Relaxed structures: amorphous In50Ge30Si20 oxide

A learned potential made each cell by melting and quenching, and DFT then relaxed it at 0 K.

A cell of the glass, with its volume free (Ge11In18O63Si7), relaxed in r2SCAN+rVV10:
99
Lattice="10.8313 0 0 0 10.8313 0 0 0 10.8313" pbc="T T T"
Ge 7.86 5.763 0.101
O 3.078 10.528 0.148
O 1.279 6.136 0.557
O 3.727 7.56 0.596
Ge 1.602 4.388 0.701
Ge 8.708 0.67 0.843
O 7.489 4.304 1.036
Ge 10.74 7.228 0.952
In 6.934 9.149 0.974
Ge 3.925 9.225 1.053
In 1.092 10.598 1.109
O 0.062 3.651 1.163
O 9.256 6.409 1.164
O 7.046 0.407 1.419
O 4.968 4.228 1.58
O 8.891 2.199 1.87
O 9.943 10.598 1.9
O 2.44 3.972 2.193
O 2.352 9.312 2.202
O 5.14 9.638 2.247
Si 7.897 3.459 2.342
O 0.204 7.771 2.634
Si 3.965 3.728 2.708
O 1.345 1.224 2.856
O 4.05 2.057 2.942
O 7.794 8.744 2.911
In 5.814 0.778 2.989
In 10.607 2.683 3.076
O 8.933 4.306 3.213
O 6.148 6.631 3.154
O 6.726 2.806 3.272
Si 1.675 8.327 3.349
O 2.623 7.091 3.565
In 9.74 9.259 3.568
Si 7.035 7.704 3.949
Ge 2.714 1.275 3.965
O 4.246 4.507 4.086
In 4.427 6.684 4.305
O 0.925 9.303 4.411
O 9.217 1.621 4.56
O 3.431 10.677 4.619
O 0.253 3.858 4.695
In 9.568 5.329 4.842
O 8.314 7.148 4.835
O 6.521 0.509 4.872
O 5.953 8.323 5.053
O 2.577 2.396 5.3
In 7.376 2.46 5.367
O 0.177 6.657 5.532
O 9.142 9.672 5.511
Ge 9.603 0.501 5.864
O 0.51 0.748 5.949
O 8.089 4.367 6.017
In 3.938 3.842 6.067
O 2.815 8.225 6.147
In 5.518 10.12 6.136
O 4.01 5.994 6.286
In 2.061 10.125 6.302
In 0.711 2.896 6.396
O 5.655 2.708 6.495
In 8.307 8.085 6.767
O 8.499 1.053 7.089
Si 3.165 7.07 7.159
O 2.137 4.098 7.294
Ge 0.093 6.546 7.253
O 3.933 10.394 7.33
O 10.103 4.947 7.461
O 7.318 6.429 7.747
Ge 8.241 4.89 7.788
O 6.871 9.245 7.758
O 9.985 7.824 7.943
O 1.738 6.656 8.029
O 4.416 3.912 8.204
O 0.12 2.129 8.269
Ge 5.849 2.791 8.38
O 7.484 3.42 8.413
O 1.429 10.471 8.352
O 5.95 1.004 8.536
O 3.964 7.453 8.542
In 7.84 0.143 8.835
Ge 2.75 3.663 8.904
Si 1.15 1.071 9.005
O 2.69 1.838 9.024
In 5.969 7.562 9.118
In 4.205 0.099 9.268
O 8.906 5.078 9.641
O 1.193 4.007 9.802
In 10.013 3.206 10.028
In 2.296 7.462 9.991
O 8.676 1.661 10.173
O 5.444 2.845 10.213
O 5.982 5.498 10.201
O 5.334 9.37 10.332
O 3.397 4.555 10.447
O 0.562 1.111 10.517
O 8.481 10.003 10.56
O 7.376 7.46 10.662
Si 5.059 4.3 10.801
O 0.598 8.532 10.797

A cell of the glass, with its volume free (Ge11In18O63Si7), relaxed in r2SCAN+rVV10:
99
Lattice="11.0296 0 0 0 11.0296 0 0 0 11.0296" pbc="T T T"
O 1.951 6.751 0.009
Si 9.291 9.562 0.012
O 5.704 1.243 0.132
O 10.765 5.157 0.192
In 5.026 8.093 0.271
O 7.754 10.097 0.343
O 2.967 1.378 0.438
O 8.235 4.82 0.519
Si 1.3 5.371 0.496
O 3.798 9.699 0.534
O 8.68 1.692 0.64
Ge 7.258 0.701 0.725
In 6.216 5.045 0.652
O 0.135 2.337 0.835
Ge 1.87 2.64 0.928
O 4.476 6.134 0.974
O 10.349 10.118 1.123
In 9.515 3.63 1.589
In 4.576 1.81 1.931
O 1.605 5.275 2.092
O 5.274 3.757 2.178
O 5.598 8.631 2.252
O 6.642 0.785 2.432
O 0.138 7.668 2.387
Ge 0.175 9.372 2.491
O 2.558 2.739 2.563
O 6.809 6.043 2.632
In 3.69 9.53 2.616
In 3.624 5.352 2.725
O 1.696 10.235 2.718
O 8.071 2.933 3.034
O 8.165 8.684 3.035
Ge 6.684 7.682 3.264
O 4.015 0.429 3.36
O 10.005 4.684 3.428
O 3.273 7.543 3.451
Si 7.385 1.589 3.634
In 0.547 6.158 3.729
In 2.07 1.025 3.855
In 6.5 4.334 3.921
O 10.448 10.064 3.929
Ge 8.788 9.763 4.255
O 0.303 1.795 4.392
O 8.178 0.422 4.468
O 4.641 4.906 4.618
O 2.174 5.099 4.664
O 6.473 2.242 4.826
O 6.27 7.634 4.938
Si 9.403 4.665 4.968
Ge 2.81 7.794 5.125
O 7.897 5.257 5.202
O 1.065 7.723 5.19
O 3.24 9.472 5.403
O 9.3 3.164 5.626
O 10.389 5.746 5.649
Si 3.421 5.122 5.699
O 8.613 9.013 5.798
O 2.718 0.962 5.981
Ge 10.696 2.073 5.962
O 3.503 6.678 6.289
In 7.67 7.064 6.371
In 7.767 1.58 6.498
Si 3.498 10.657 6.469
O 9.734 0.812 6.747
O 5.104 10.806 6.658
O 3.439 4.012 6.897
In 0.005 7.262 6.941
O 0.553 3.029 7.098
O 0.342 9.48 7.338
O 6.957 3.108 7.549
O 5.673 5.609 7.618
O 6.252 8.217 7.611
In 9.319 9.829 7.633
In 2.286 2.285 7.67
O 7.5 10.885 7.739
O 9.173 7.616 7.829
Ge 6.036 9.968 7.892
O 2.949 10.336 7.993
In 5.058 3.658 8.23
O 1.294 6.537 8.327
O 8.466 5.116 8.585
Ge 5.488 6.953 8.647
Ge 1.254 10.235 8.612
O 3.971 1.953 8.744
Si 7.8 3.676 8.899
O 1.012 0.886 9.078
O 8.907 2.532 9.084
O 3.919 7.531 9.268
Ge 2.143 7.465 9.488
O 5.451 9.912 9.494
O 9.759 10.407 9.674
O 6.415 3.838 9.861
O 1.527 9.076 9.88
In 4.071 0.267 10.125
In 10.208 1.414 10.156
In 9.156 6.147 10.195
O 6.39 6.931 10.17
O 9.301 8.012 10.817
O 2.158 4.065 10.938

A cell of the glass, with its volume free (Ge11In18O63Si7), relaxed in r2SCAN+rVV10:
99
Lattice="10.9892 0 0 0 10.9892 0 0 0 10.9892" pbc="T T T"
O 5.359 8.067 0.123
O 1.651 3.058 0.2
O 7.519 3.286 0.302
O 4.736 4.283 0.286
In 9.67 10.229 0.346
O 0.233 0.54 0.95
O 7.676 6.206 1.033
In 9.738 6.947 1.165
O 2.871 1.205 1.533
O 5.681 1.578 1.456
In 1.793 9.939 1.453
O 4.12 9.956 1.571
Si 2.205 2.695 1.674
O 0.657 8.189 1.684
Si 4.545 4.623 1.884
In 6.011 7.343 1.926
O 4.319 6.183 2.105
Ge 4.431 0.618 2.204
O 7.083 9.06 2.234
In 7.334 2.682 2.287
O 3.289 3.691 2.319
O 10.737 5.453 2.302
O 9.481 2.758 2.49
O 9.208 10.412 2.468
O 5.894 4.186 2.745
O 1.006 2.694 2.826
In 10.515 0.966 2.962
O 9.339 7.835 3.034
Ge 10.699 3.924 3.101
Si 8.392 9.149 3.139
O 1.341 10.756 3.308
In 0.551 7.095 3.531
O 4.235 1.021 3.888
O 7.352 1.635 3.995
O 1.824 5.506 4.015
O 6.291 7.09 4
O 8.3 5.101 4.339
O 5.036 9.632 4.414
In 6.308 5.087 4.633
O 10.524 3.951 4.839
O 7.891 9.33 4.786
Si 0.926 10.242 4.783
O 0.899 8.649 4.892
O 10.412 10.886 4.931
Ge 6.206 8.49 5.031
Ge 4.555 0.113 5.386
Si 9.501 5.158 5.407
O 10.383 6.527 5.368
O 4.446 5.091 5.462
Ge 2.668 5.335 5.51
Si 7.132 1.896 5.551
O 6.374 3.29 5.936
O 2.001 10.767 5.855
O 6.182 0.636 6.094
O 8.547 1.611 6.322
O 3.711 1.681 6.301
O 2.471 6.924 6.278
In 8.951 10.468 6.378
O 0.529 1.853 6.554
O 5.827 7.879 6.589
In 0.564 7.615 6.745
Ge 2.085 1.264 6.834
O 2.411 4.138 6.764
O 9.121 4.717 6.905
O 4.209 10.214 6.893
In 4.49 3.56 6.964
In 9.98 2.933 7.258
In 3.847 8.069 7.343
O 10.036 8.968 7.432
O 1.892 8.77 7.997
O 7.937 10.614 8.229
In 5.747 10.83 8.188
O 7.738 7.759 8.42
O 10.582 6.654 8.474
O 2.128 0.789 8.6
O 4.241 6.289 8.561
Ge 9.358 7.989 8.773
O 6.782 1.764 8.865
O 4.199 3.15 8.947
O 0.253 3.672 8.865
O 9.535 1.756 8.999
O 4.938 9.005 8.963
Ge 1.672 10.083 9.071
Si 8.148 0.94 9.249
In 6.023 7.085 9.263
O 6.879 5.186 9.404
Ge 0.092 5.266 9.534
O 0.09 10.537 9.61
In 3.305 4.853 9.752
In 0.462 1.77 10.035
O 4.978 0.247 10.159
O 1.57 5.824 10.218
In 5.543 2.421 10.432
O 9.568 8.319 10.525
O 2.652 9.636 10.509
O 9.663 5.29 10.652
Ge 4.525 9.592 10.692
O 8.13 0.404 10.763
Ge 7.841 4.933 10.786

A cell of the glass, with its volume free (Ge10In18O63Si8), relaxed in r2SCAN+rVV10:
99
Lattice="10.8203 0 0 0 10.8203 0 0 0 10.8203" pbc="T T T"
Ge 9.867 0.874 0.303
O 8.165 5.764 0.337
O 10.049 7.634 0.462
O 1.684 8.328 0.636
O 3.064 0.364 0.74
O 10.779 10.187 0.702
Si 5.245 3.649 0.946
Si 3.193 7.724 0.86
O 8.297 0.801 1.032
O 4.304 8.861 0.992
O 0.183 1.835 1.22
O 0.623 5.031 1.241
O 6.897 3.425 1.275
O 5.759 0.021 1.616
O 4.5 4.942 1.566
Si 4.215 10.361 1.584
In 8.354 7.284 1.88
In 1.526 0.431 2.228
O 4.761 2.559 2.227
O 3.004 7.038 2.331
In 0.336 3.425 2.553
In 1.019 6.584 2.571
Ge 7.572 3.636 2.844
In 7.656 0.147 2.898
O 2.189 2.31 2.941
O 6.505 7.144 2.88
O 9.13 4.44 2.958
O 8.355 9.052 3.133
O 3.495 10.408 3.063
O 9.981 7.026 3.24
In 4.771 6.031 3.252
Si 3.729 2.575 3.435
O 7.611 2.1 3.667
O 6.456 4.547 3.881
O 0.531 10.565 3.909
O 1.148 4.901 4.002
O 3.679 4.089 4.131
O 10.502 2.595 4.348
O 6.269 10.675 4.526
O 4.171 1.557 4.617
In 6.737 8.382 4.584
O 4.632 8.715 4.581
Ge 4.46 10.59 4.668
In 9.946 5.315 4.819
O 8.999 0.188 4.925
In 9.919 8.839 4.923
Ge 10.582 0.997 4.973
Si 2.489 4.852 4.964
O 3.01 6.358 5.036
O 5.587 6.341 5.536
Ge 6.528 4.883 5.628
O 0.035 7.013 5.577
In 7.331 1.588 5.654
O 8.172 5.351 6.006
O 8.166 8.317 6.026
O 2.269 3.995 6.319
In 4.081 7.697 6.291
O 6.188 3.385 6.439
O 3.942 10.466 6.414
O 0.704 9.277 6.51
O 0.489 1.131 6.613
O 10.374 4.525 6.763
O 6.674 0.439 7.234
O 8.735 2.076 7.156
O 5.676 8.647 7.427
In 0.501 7.401 7.525
Ge 5.216 10.333 7.643
Ge 8.971 5.154 7.739
O 9.39 10.276 7.692
Si 2.918 3.596 7.754
O 2.729 7.544 7.809
Ge 0.383 10.429 7.801
O 4.064 2.458 7.871
In 10.671 2.754 7.925
In 7.793 8.444 8.162
O 3.694 4.951 8.308
O 9.357 6.822 8.288
Ge 8.278 0.77 8.385
O 7.292 5.107 8.464
In 5.863 3.37 8.636
O 1.768 3.08 8.777
O 1.525 0.263 8.937
Ge 2.813 6.29 9.037
O 9.624 4.167 9.153
O 1.094 6.051 9.169
O 0.272 8.864 9.152
O 7.251 2.015 9.32
O 4.727 10.806 9.257
O 9.816 1.299 9.45
O 7.618 10.207 9.45
In 3.117 1.343 9.591
O 6.763 7.387 9.688
Si 6.976 5.836 9.99
O 5.787 4.751 10.307
In 10.245 5.612 10.472
O 3.618 6.763 10.475
In 6.369 0.697 10.596
O 4.792 2.526 10.553
Si 0.261 8.768 10.746

A cell of the glass, with its volume free (Ge11In18O63Si7), relaxed in r2SCAN+rVV10:
99
Lattice="10.8448 0 0 0 10.8448 0 0 0 10.8448" pbc="T T T"
Ge 7.688 1.758 0.047
Si 6.247 7.971 0.094
O 8.487 0.167 0.163
In 3 7.493 0.2
In 9.64 7.335 0.282
Ge 2.873 4.42 0.564
Ge 10.077 10.664 0.746
O 3.85 0.635 0.816
Ge 6.05 5.029 0.76
O 4.931 8.616 0.798
O 4.625 3.987 0.863
O 7.574 7.723 1.047
O 2.017 9.082 1.044
O 6.342 1.748 1.22
O 8.912 2.54 1.245
O 0.413 6.483 1.21
Ge 8.941 4.277 1.466
O 10.179 9.092 1.459
O 1.916 3.614 1.815
O 3.071 6.09 1.775
O 7.254 4.584 2.028
O 0.057 0.635 2.146
In 4.757 10.354 2.266
O 5.528 6.215 2.448
O 9.908 4.688 2.829
Ge 0.089 6.162 2.887
In 1.181 9.416 2.904
In 6.87 2.361 3.081
Si 4.056 6.004 3.087
In 7.114 7.392 3.066
Si 2.332 3.83 3.36
O 9.264 7.175 3.409
O 6.188 9.213 3.42
O 8.293 0.668 3.543
O 3.835 4.448 3.524
O 3.18 9.725 3.512
Ge 10.043 0.807 3.681
O 5.365 1.048 3.75
O 0.932 7.52 3.751
O 1.279 5.001 3.926
O 2.33 2.538 4.32
O 3.721 6.946 4.35
O 10.353 2.389 4.403
O 7.648 3.53 4.544
O 0.15 10.498 4.622
In 6.964 10.422 4.916
O 7.491 6.846 5.206
Ge 9.168 7.574 5.154
In 3.86 9 5.308
In 4.259 1.787 5.432
In 1.844 6.54 5.378
O 8.786 9.273 5.436
Ge 8.962 2.955 5.462
In 1.042 3.095 5.922
O 5.142 3.585 5.877
O 3.121 0.031 6.034
O 10.478 6.926 6.053
O 5.652 8.497 6.128
O 5.91 0.609 6.347
O 8.724 1.377 6.266
O 10.012 3.964 6.406
Si 6.559 7.24 6.559
O 1.739 4.994 6.72
O 2.622 7.951 6.695
In 10.103 10.486 6.688
O 2.726 2.401 7.009
O 5.847 5.883 7.059
Si 5.681 4.242 7.22
Ge 2.23 0.639 7.429
O 0.477 1.334 7.367
O 7.697 7.83 7.539
In 7.215 1.299 7.746
O 7.157 3.559 7.654
O 1.113 9.814 7.685
In 10.629 5.629 7.776
O 8.404 10.334 8.049
Si 1.825 8.353 8.086
In 2.706 4.19 8.439
O 8.678 5.626 8.374
O 4.744 3.921 8.513
O 0.854 7.199 8.589
Si 8.046 8.883 8.732
O 3.133 0.694 8.919
O 0.6 4.044 8.924
Ge 8.108 4.237 9.172
O 2.874 8.7 9.295
In 0.087 2.19 9.363
O 8.816 2.529 9.42
O 9.376 8.463 9.506
O 6.423 1.324 9.618
O 6.701 8.859 9.665
O 2.763 5.632 10.123
O 2.716 3 10.26
O 0.388 0.413 10.352
In 4.641 2.099 10.396
O 6.843 3.909 10.376
O 5.8 6.422 10.536
In 2.444 10.506 10.513
O 9.111 5.171 10.822

A cell of the glass, with its volume free (Ge11In18O63Si7), relaxed in r2SCAN+rVV10:
99
Lattice="10.8248 0 0 0 10.8248 0 0 0 10.8248" pbc="T T T"
O 9.015 3.074 0.123
O 4.539 5.318 0.123
O 0.581 5.26 0.21
Ge 5.493 3.664 0.321
O 8.924 6.094 0.257
O 6.218 1.759 0.428
O 1.206 2.588 0.415
O 3.359 0.547 1.01
O 8.12 9.001 1.038
O 6.886 4.375 1.148
O 10.177 0.782 1.21
Si 0.97 4.022 1.16
In 10.05 9.484 1.277
O 4.446 2.989 1.592
In 4.626 6.998 1.556
O 1.399 9.713 1.571
O 2.358 4.571 1.832
O 6.61 7.095 1.864
O 5.096 9.193 1.899
In 1.464 1.098 1.95
In 8.938 2.472 2.066
In 5.091 0.797 2.154
Ge 6.844 8.89 2.23
In 8.06 5.73 2.348
O 2.717 7.32 2.251
O 10.736 3.675 2.361
Si 3.405 3.662 2.661
O 6.98 10.691 2.72
In 2.997 9.237 3.094
O 2.658 2.403 3.32
O 9.902 9.462 3.356
O 8.335 3.894 3.516
O 9.691 6.402 3.493
O 6.194 2.051 3.632
O 4.273 4.627 3.649
O 3.995 0.018 3.816
O 8.901 1.208 3.942
O 0.966 0.643 3.96
In 2.739 6.285 4.142
O 7.177 8.416 4.097
O 4.62 7.436 4.208
Ge 7.197 0.72 4.257
In 10.332 4.537 4.325
O 6.832 5.891 4.348
Ge 10.24 0.062 4.379
In 6.226 3.949 4.421
O 1.55 4.717 4.595
In 9.303 8.035 4.714
O 1.9 8.371 4.688
Si 6.12 7.285 4.79
In 2.051 2.68 5.458
O 10.786 2.69 5.518
O 6.588 0.161 5.759
O 9.763 10.03 5.832
In 4.385 0.263 5.852
O 4.074 2.299 5.948
Ge 2.528 8.423 6.335
O 2.695 6.622 6.375
O 6.248 7.396 6.394
O 6.352 3.631 6.473
O 9.76 7.367 6.54
O 9.791 4.776 6.554
O 4.01 9.248 6.646
O 8.703 1.673 6.714
O 2.115 0.695 6.779
Ge 10.044 3.015 7.12
O 2.339 4.044 7.22
Ge 7.335 2.573 7.411
Si 9.47 6.12 7.464
O 1.328 8.839 7.541
Si 2.779 5.528 7.59
In 8.79 10.41 7.64
In 4.44 3.157 7.825
Si 6.877 7.469 7.89
O 4.395 5.291 7.965
Ge 1.35 10.557 7.985
O 6.123 1.513 8.141
O 7.926 6.155 8.054
O 7.655 8.836 8.11
O 8.539 3.467 8.336
O 0.271 2.575 8.395
O 10.355 6.061 8.827
O 10.602 10.728 8.754
O 2.499 6.368 8.976
O 5.836 7.171 9.078
O 8.211 0.526 9.5
O 3.705 2.217 9.517
O 6.048 3.779 9.458
Ge 4.306 6.395 9.498
O 2.324 10.372 9.536
Ge 6.53 0.813 9.781
O 5.167 10.516 9.823
In 10.228 1.686 10.04
In 7.929 4.615 9.992
Ge 3.656 0.602 10.101
Si 10.394 6.352 10.431
O 3.9 7.829 10.551
O 0.059 7.886 10.761
In 2.038 8.487 10.798
